Relaxed crystal structures

RhO(CO2)2 (P63/mmc), relaxed in r2SCAN+rVV10:
{"group": "P6_3/mmc", "cell": {"a": 3.37, "c": 26.32}, "sites": [["Rh", "2b", 0, 0, 0.25], ["C", "4f", "1/3", "2/3", 0.0904], ["O", "2c", "1/3", "2/3", 0.25], ["O", "4f", "1/3", "2/3", 0.0462], ["O", "4f", "1/3", "2/3", 0.1346]]}

RhO(CO2)2 (Pca21), relaxed in r2SCAN+rVV10:
{"group": "Pca2_1", "cell": {"a": 5.166, "b": 29.233, "c": 5.387}, "sites": [["Rh", "4a", 0.4992, 0.0364, 0.1025], ["Rh", "4a", 0.492, 0.0901, 0.531], ["O", "4a", 0.3567, 0.0982, 0.185], ["O", "4a", 0.3573, 0.0237, 0.4605], ["O", "4a", 0.8023, 0.0641, 0.3182], ["C", "4a", 0.5802, 0.1498, 0.5884], ["O", "4a", 0.6226, 0.1873, 0.6321], ["C", "4a", 0.4964, 0.2596, 0.2298], ["O", "4a", 0.6184, 0.2824, 0.3618], ["O", "4a", 0.3764, 0.2364, 0.0986], ["C", "4a", -0.0012, 0.3558, 0.2312], ["O", "4a", 0.1217, 0.3331, 0.3632], ["O", "4a", 0.876, 0.3784, 0.0993], ["C", "4a", 0.5, 0.4519, 0.2307], ["O", "4a", 0.6244, 0.4745, 0.3618], ["O", "4a", 0.3757, 0.4294, 0.0995]]}

RhO(CO2)2 (P1), relaxed in r2SCAN+rVV10:
{"group": "P1", "cell": {"a": 5.216, "b": 5.191, "c": 47.167, "alpha": 88.48, "beta": 91.9, "gamma": 120.26}, "sites": [["Rh", "1a", 0.015, 0, 0], ["Rh", "1a", 0.4004, 0.6465, -0.0002], ["Rh", "1a", 0.7618, 0.3643, -0.0001], ["O", "1a", 0.0483, -0.0019, 0.0422], ["O", "1a", 0.4041, 0.6547, 0.0416], ["O", "1a", 0.7536, 0.3456, 0.0417], ["O", "1a", 0.05, 0.0051, 0.9581], ["O", "1a", 0.3877, 0.6752, 0.958], ["O", "1a", 0.7173, 0.3422, 0.9583], ["Rh", "1a", 0.4093, -0.0021, 0.0618], ["Rh", "1a", 0.0749, 0.331, 0.0652], ["Rh", "1a", 0.7364, 0.6598, 0.0651], ["O", "1a", 0.7329, -0.0063, 0.0845], ["O", "1a", 0.092, 0.6848, 0.0863], ["O", "1a", 0.4011, 0.301, 0.0873], ["Rh", "1a", 0.7178, 0.0139, 0.9352], ["Rh", "1a", 0.0445, 0.6726, 0.9353], ["Rh", "1a", 0.3788, 0.3459, 0.9354], ["O", "1a", 0.3746, 0.0122, 0.9162], ["O", "1a", 0.0457, 0.3473, 0.9142], ["O", "1a", 0.7096, 0.6807, 0.9151], ["Rh", "1a", 0.2655, -0.0257, 0.121], ["C", "1a", 0.3936, 0.1935, 0.1534], ["O", "1a", 0.0373, 0.467, 0.1613], ["C", "1a", 1.1249, 0.6618, 0.1455], ["O", "1a", 0.4504, 0.2847, 0.176], ["C", "1a", -0.1935, -0.0105, 0.205], ["O", "1a", -0.2513, -0.1123, 0.1826], ["O", "1a", -0.1366, 0.0895, 0.2277], ["C", "1a", 0.1956, 0.7449, 0.2429], ["O", "1a", 0.1922, 0.7538, 0.2183], ["O", "1a", 0.1995, 0.737, 0.2675], ["C", "1a", 0.5379, 0.4074, 0.2779], ["O", "1a", 0.5338, 0.4147, 0.2532], ["O", "1a", 0.5419, 0.3998, 0.3025], ["C", "1a", -0.121, 0.0654, 0.3163], ["O", "1a", -0.1272, 0.0685, 0.2916], ["O", "1a", -0.1148, 0.0622, 0.3409], ["C", "1a", 0.2219, 0.7273, 0.3545], ["O", "1a", 0.2161, 0.7312, 0.3298], ["O", "1a", 0.2278, 0.7234, 0.3791], ["C", "1a", 0.5643, 0.3888, 0.3916], ["O", "1a", 0.5585, 0.3927, 0.3669], ["O", "1a", 0.57, 0.3849, 0.4162], ["C", "1a", -0.0933, 0.0503, 0.4293], ["O", "1a", -0.099, 0.0541, 0.4047], ["O", "1a", -0.0875, 0.0465, 0.4539], ["C", "1a", 0.2492, 0.7119, 0.467], ["O", "1a", 0.2434, 0.7157, 0.4424], ["O", "1a", 0.2549, 0.7081, 0.4917], ["C", "1a", 0.5915, 0.3736, 0.5046], ["O", "1a", 0.5858, 0.3773, 0.4799], ["O", "1a", 0.5973, 0.3698, 0.5292], ["C", "1a", -0.0661, 0.0354, 0.5423], ["O", "1a", -0.0718, 0.039, 0.5176], ["O", "1a", -0.0604, 0.0317, 0.5669], ["C", "1a", 0.2762, 0.6973, 0.5799], ["O", "1a", 0.2705, 0.7009, 0.5552], ["O", "1a", 0.2819, 0.6936, 0.6045], ["C", "1a", 0.6185, 0.3593, 0.6174], ["O", "1a", 0.6128, 0.3629, 0.5928], ["O", "1a", 0.6242, 0.3557, 0.642], ["C", "1a", -0.0392, 0.0214, 0.6554], ["O", "1a", -0.0449, 0.0249, 0.6307], ["O", "1a", -0.0336, 0.0179, 0.68], ["C", "1a", 0.3029, 0.6836, 0.6927], ["O", "1a", 0.2972, 0.6871, 0.668], ["O", "1a", 0.3085, 0.6801, 0.7173], ["C", "1a", 0.6448, 0.346, 0.7298], ["O", "1a", 0.6393, 0.3494, 0.7052], ["O", "1a", 0.6503, 0.3427, 0.7544], ["C", "1a", -0.0125, 0.0085, 0.7693], ["O", "1a", -0.0183, 0.0117, 0.7447], ["O", "1a", -0.0067, 0.0053, 0.794], ["C", "1a", 0.3291, 0.6709, 0.8056], ["O", "1a", 0.3234, 0.6745, 0.781], ["O", "1a", 0.3349, 0.6671, 0.8303], ["C", "1a", 0.6678, 0.3342, 0.8408], ["O", "1a", 0.6661, 0.337, 0.8161], ["O", "1a", 0.6692, 0.3312, 0.8653]]}

RhO(CO2)2 (P21/c), relaxed in r2SCAN+rVV10:
{"group": "P2_1/n", "cell": {"a": 5.216, "b": 7.207, "c": 10.166, "beta": 95.18}, "sites": [["Rh", "4e", 0.194, -0.0825, -0.013], ["O", "4e", 0.3819, 0.1616, 0.0268], ["O", "4e", -0.1466, 0.0362, 0.2103], ["C", "4e", 0.2545, 0.2987, 0.0641], ["O", "4e", 0.0173, 0.3169, 0.0565], ["O", "4e", 0.217, -0.1296, 0.186], ["O", "4e", 0.0914, -0.0596, 0.3849], ["C", "4e", 0.0529, -0.0512, 0.2504]]}

RhO(CO2)2 (Pbam), relaxed in r2SCAN+rVV10:
{"group": "Pbam", "cell": {"a": 5.941, "b": 7.906, "c": 8.169}, "sites": [["Rh", "4e", 0, 0, 0.1775], ["C", "4g", 0.1653, 0.2951, 0], ["C", "4h", 0.1229, 0.9747, 0.5], ["O", "4g", 0.2243, 0.9452, 0], ["O", "8i", 0.1202, 0.2402, 0.1417], ["O", "8i", 0.2181, 0.9546, 0.3637]]}

RhC3O6 (R-3), no spin, relaxed in r2SCAN+rVV10:
{"group": "R-3", "cell": {"a": 9.06, "c": 12.48}, "sites": [["Rh", "6c", 0, 0, 0.3214], ["C", "18f", 0.5502, -0.0041, 0.0478], ["O", "18f", 0.6503, 0.133, 0.0948], ["O", "18f", 0.5267, 0.8517, 0.0741]]}

Rh4(CO2)(CO3)4 (P4/nmm), no spin, relaxed in r2SCAN+rVV10:
{"group": "P4/nmm", "origin": 2, "cell": {"a": 9.161, "c": 7.031}, "sites": [["Rh", "8j", 0.0597, 0.0597, 0.1262], ["C", "2c", 0.25, 0.25, 0.5096], ["C", "8i", 0.25, 0.551, 0.8189], ["O", "2c", 0.25, 0.25, 0.3424], ["O", "2c", 0.25, 0.25, 0.6732], ["O", "8i", 0.25, 0.0229, 0.9813], ["O", "16k", 0.0854, 0.6306, 0.2605]]}

RhO(CO2)2 (P-1), relaxed in r2SCAN+rVV10:
{"group": "P-1", "cell": {"a": 9.292, "b": 9.271, "c": 9.894, "alpha": 99.61, "beta": 85.22, "gamma": 90.16}, "sites": [["Rh", "2i", 0.0486, 0.0738, 0.0938], ["Rh", "2i", 0.4364, 0.0765, 0.0922], ["Rh", "2i", 0.0483, 0.4597, 0.094], ["Rh", "2i", 0.4342, 0.4584, 0.093], ["O", "2i", 0.2511, 0.0232, -0.0083], ["O", "2i", 0.2503, 0.4795, -0.0062], ["O", "2i", 0.025, 0.2485, -0.0082], ["O", "2i", 0.4772, 0.2487, -0.0103], ["C", "2i", 0.2614, 0.5293, -0.1243], ["C", "2i", 0.2608, -0.07, -0.1261], ["C", "2i", 0.5588, 0.2269, -0.1287], ["C", "2i", -0.0337, 0.2273, -0.127], ["O", "2i", -0.0586, 0.3338, -0.1877], ["O", "2i", -0.0646, 0.1, -0.1853], ["O", "2i", 0.5991, 0.3343, -0.1862], ["O", "2i", 0.5963, 0.0983, -0.1865], ["O", "2i", 0.3826, -0.1169, -0.1839], ["O", "2i", 0.1489, -0.1145, -0.1846], ["O", "2i", 0.3839, 0.5503, -0.1843], ["O", "2i", 0.1496, 0.5535, -0.1832], ["C", "2i", 0.2285, 0.2449, 0.3021], ["O", "2i", 0.1148, 0.1948, 0.3182], ["O", "2i", 0.3418, 0.2946, 0.2806], ["O", "2i", 0.7276, 0.7899, 0.2464], ["C", "2i", 0.7514, 0.7337, 0.3386], ["O", "2i", 0.7755, 0.675, 0.4292], ["C", "1b", 0, 0, 0.5], ["O", "2i", 0.1182, 0.0039, 0.5302], ["C", "1h", 0.5, 0.5, 0.5], ["O", "2i", 0.5788, 0.4203, 0.5366], ["C", "1f", 0.5, 0, 0.5], ["O", "2i", 0.4384, 0.0998, 0.4752], ["C", "1g", 0, 0.5, 0.5], ["O", "2i", 0.0757, 0.4997, 0.4005]]}

RhO(CO2)2 (P3), relaxed in r2SCAN+rVV10:
{"group": "P3", "cell": {"a": 9.136, "c": 8.662}, "sites": [["Rh", "3d", 0.5416, 0.0835, 0.111], ["Rh", "3d", 0.4586, 0.9172, 0.8854], ["O", "3d", 0.7707, 0.5407, 0.0101], ["O", "3d", 0.2306, 0.4607, 0.9868], ["C", "3d", 0.7975, 0.5935, 0.8643], ["C", "3d", 0.2038, 0.4062, 0.1314], ["O", "3d", 0.9305, 0.6199, 0.7954], ["O", "3d", 0.6899, 0.6195, 0.7957], ["O", "3d", 0.0694, 0.3784, 0.2001], ["O", "3d", 0.3097, 0.3781, 0.2002], ["O", "1c", "2/3", "1/3", 0.3201], ["C", "1c", "2/3", "1/3", 0.4562], ["O", "1c", "2/3", "1/3", 0.5885], ["O", "1b", "1/3", "2/3", 0.6756], ["C", "1b", "1/3", "2/3", 0.5396], ["O", "1b", "1/3", "2/3", 0.4072], ["C", "1a", 0, 0, 0.1795], ["O", "1a", 0, 0, 0.3133], ["O", "1a", 0, 0, 1.0452], ["C", "3d", 0.2576, 1.0017, 0.5002], ["O", "3d", 0.3341, 0.1411, 0.4592], ["O", "3d", 0.1808, 0.8621, 0.5407]]}

RhO(CO2)2 (R32), relaxed in r2SCAN+rVV10:
{"group": "R32", "cell": {"a": 9.132, "c": 27.355}, "sites": [["Rh", "18f", 0.0827, 0.5403, 0.9642], ["C", "3a", 0, 0, 0], ["C", "6c", 0, 0, 0.1869], ["C", "9e", 0.2553, 0, 0.5], ["C", "18f", 0.0729, 0.5376, 0.2908], ["O", "6c", 0, 0, 0.0425], ["O", "6c", 0, 0, 0.1451], ["O", "6c", 0, 0, 0.2301], ["O", "18f", 0.0072, 0.4835, 0.1571], ["O", "18f", 0.0213, 0.7364, 0.6021], ["O", "18f", 0.0247, 0.2881, 0.6024], ["O", "18f", 0.1032, 0.8951, 0.6703]]}

RhO(CO2)2 (P3), relaxed in HSE06+D3:
{"group": "P3", "cell": {"a": 9.157, "c": 8.874}, "sites": [["Rh", "3d", 0.5409, 0.0815, 0.11], ["Rh", "3d", 0.4599, 0.9191, 0.8896], ["O", "3d", 0.7695, 0.539, 0.0133], ["O", "3d", 0.231, 0.4622, 0.9867], ["C", "3d", 0.7963, 0.5919, 0.872], ["C", "3d", 0.2046, 0.4085, 0.1272], ["O", "3d", 0.9284, 0.6179, 0.8051], ["O", "3d", 0.6893, 0.617, 0.8049], ["O", "3d", 0.0719, 0.382, 0.1944], ["O", "3d", 0.3099, 0.3811, 0.194], ["O", "1c", "2/3", "1/3", 0.3204], ["C", "1c", "2/3", "1/3", 0.4525], ["O", "1c", "2/3", "1/3", 0.5809], ["O", "1b", "1/3", "2/3", 0.6793], ["C", "1b", "1/3", "2/3", 0.5473], ["O", "1b", "1/3", "2/3", 0.4187], ["C", "1a", 0, 0, 0.1748], ["O", "1a", 0, 0, 0.3046], ["O", "1a", 0, 0, 0.0444], ["C", "3d", 0.2546, 0.0009, 0.5037], ["O", "3d", 0.3316, 0.1378, 0.4606], ["O", "3d", 0.1777, 0.8637, 0.5465]]}

RhO(CO2)2 (Pca21), relaxed in HSE06+D3:
{"group": "Pca2_1", "cell": {"a": 5.12, "b": 31.438, "c": 5.369}, "sites": [["Rh", "4a", 0.499, 0.0339, 0.1025], ["Rh", "4a", 0.4924, 0.0825, 0.5295], ["O", "4a", 0.354, 0.0906, 0.1871], ["O", "4a", 0.3569, 0.022, 0.4587], ["O", "4a", 0.8023, 0.0592, 0.3175], ["C", "4a", 0.5759, 0.1386, 0.5839], ["O", "4a", 0.6085, 0.1735, 0.6232], ["C", "4a", 0.4972, 0.2505, 0.2456], ["O", "4a", 0.5963, 0.2728, 0.3879], ["O", "4a", 0.3994, 0.2279, 0.1037], ["C", "4a", -0.0004, 0.3502, 0.2444], ["O", "4a", 0.098, 0.3281, 0.3882], ["O", "4a", 0.9012, 0.3723, 0.1008], ["C", "4a", 0.5, 0.4501, 0.2443], ["O", "4a", 0.5992, 0.4721, 0.3877], ["O", "4a", 0.4008, 0.428, 0.1009]]}

RhO(CO2)2 (P21/c), relaxed in r2SCAN+rVV10:
{"group": "P2_1/c", "cell": {"a": 21.317, "b": 6.502, "c": 5.913, "beta": 88.55}, "sites": [["Rh", "2a", 0, 0, 0], ["Rh", "2c", 0, 0, 0.5], ["Rh", "4e", 0.1017, 0.1125, 0.2411], ["C", "4e", 0.119, 0.7521, -0.013], ["C", "4e", 0.2355, 0.0848, 0.7444], ["C", "4e", 0.3456, 0.5732, 0.6907], ["C", "4e", 0.4486, 0.0432, 0.7088], ["O", "4e", 0.057, 0.7501, 0.4972], ["O", "4e", 0.0567, 0.2505, -0.004], ["O", "4e", 0.1473, 0.5836, -0.0434], ["O", "4e", 0.146, 0.5764, 0.509], ["O", "4e", 0.2044, 0.2273, 0.7048], ["O", "4e", 0.2685, 0.5511, 0.2823], ["O", "4e", 0.3095, 0.0202, 0.2982], ["O", "4e", 0.382, 0.6663, 0.5824], ["O", "4e", 0.4047, 0.1407, 0.6693], ["O", "4e", 0.4928, 0.5542, 0.2467]]}
